Relaxed crystal structures

Ti3Ga2N2 (P-3m1), relaxed in r2SCAN:
{"group": "P-3m1", "cell": {"a": 3.01, "c": 11.434}, "sites": [["Ti", "1a", 0, 0, 0], ["N", "2d", "2/3", "1/3", 0.1095], ["Ti", "2d", "1/3", "2/3", 0.2054], ["Ga", "2c", 0, 0, 0.3925]]}

Zn2Ti4N3 (P-3m1), relaxed in r2SCAN:
{"group": "P-3m1", "cell": {"a": 2.973, "c": 13.682}, "sites": [["N", "1a", 0, 0, 0], ["Ti", "2d", "1/3", "2/3", 0.0918], ["N", "2d", "2/3", "1/3", 0.1807], ["Ti", "2c", 0, 0, 0.2635], ["Zn", "2d", "1/3", "2/3", 0.4239]]}

Ti3Ge2N2 (P-3m1), relaxed in r2SCAN:
{"group": "P-3m1", "cell": {"a": 3.016, "c": 11.201}, "sites": [["Ti", "1a", 0, 0, 0], ["N", "2d", "2/3", "1/3", 0.1094], ["Ti", "2d", "1/3", "2/3", 0.2136], ["Ge", "2c", 0, 0, 0.3918]]}

Ti3Ga2B4 (P-6m2), relaxed in r2SCAN:
{"group": "P-6m2", "cell": {"a": 3.026, "c": 13.116}, "sites": [["Ti", "1a", 0, 0, 0], ["B", "2h", "1/3", "2/3", 0.1233], ["B", "2i", "2/3", "1/3", 0.1241], ["Ti", "2g", 0, 0, 0.2408], ["Ga", "2h", "1/3", "2/3", 0.406]]}

Ti3Ga2N2 (R-3m), relaxed in r2SCAN:
{"group": "R-3m", "cell": {"a": 3.018, "c": 33.717}, "sites": [["Ti", "3a", 0, 0, 0], ["N", "6c", 0, 0, 0.296], ["Ti", "6c", 0, 0, 0.4021], ["Ga", "6c", 0, 0, 0.134]]}

Ti3Ga2N2 (P-3m1), no spin, relaxed in r2SCAN:
{"group": "P-3m1", "cell": {"a": 3.01, "c": 11.435}, "sites": [["Ti", "1a", 0, 0, 0], ["Ti", "2d", "1/3", "2/3", 0.2055], ["Ga", "2c", 0, 0, 0.3926], ["N", "2d", "1/3", "2/3", 0.8905]]}

Ti3Ga2N2 (P-3m1), relaxed in r2SCAN:
{"group": "P-3m1", "cell": {"a": 2.993, "c": 23.023}, "sites": [["N", "1a", 0, 0, 0], ["Ti", "2d", "1/3", "2/3", 0.0544], ["N", "2d", "2/3", "1/3", 0.1071], ["Ti", "2c", 0, 0, 0.1561], ["Ga", "2d", "1/3", "2/3", 0.2494], ["Ga", "2d", "1/3", "2/3", 0.3565], ["Ti", "2d", "2/3", "1/3", 0.4496], ["N", "1b", 0, 0, 0.5]]}

Ti3Ga2N2 (I4/mmm), relaxed in r2SCAN:
{"group": "I4/mmm", "cell": {"a": 2.98, "c": 19.523}, "sites": [["Ti", "2a", 0, 0, 0], ["Ti", "4e", 0, 0, 0.1997], ["N", "4e", 0, 0, 0.3065], ["Ga", "4e", 0, 0, 0.4137]]}
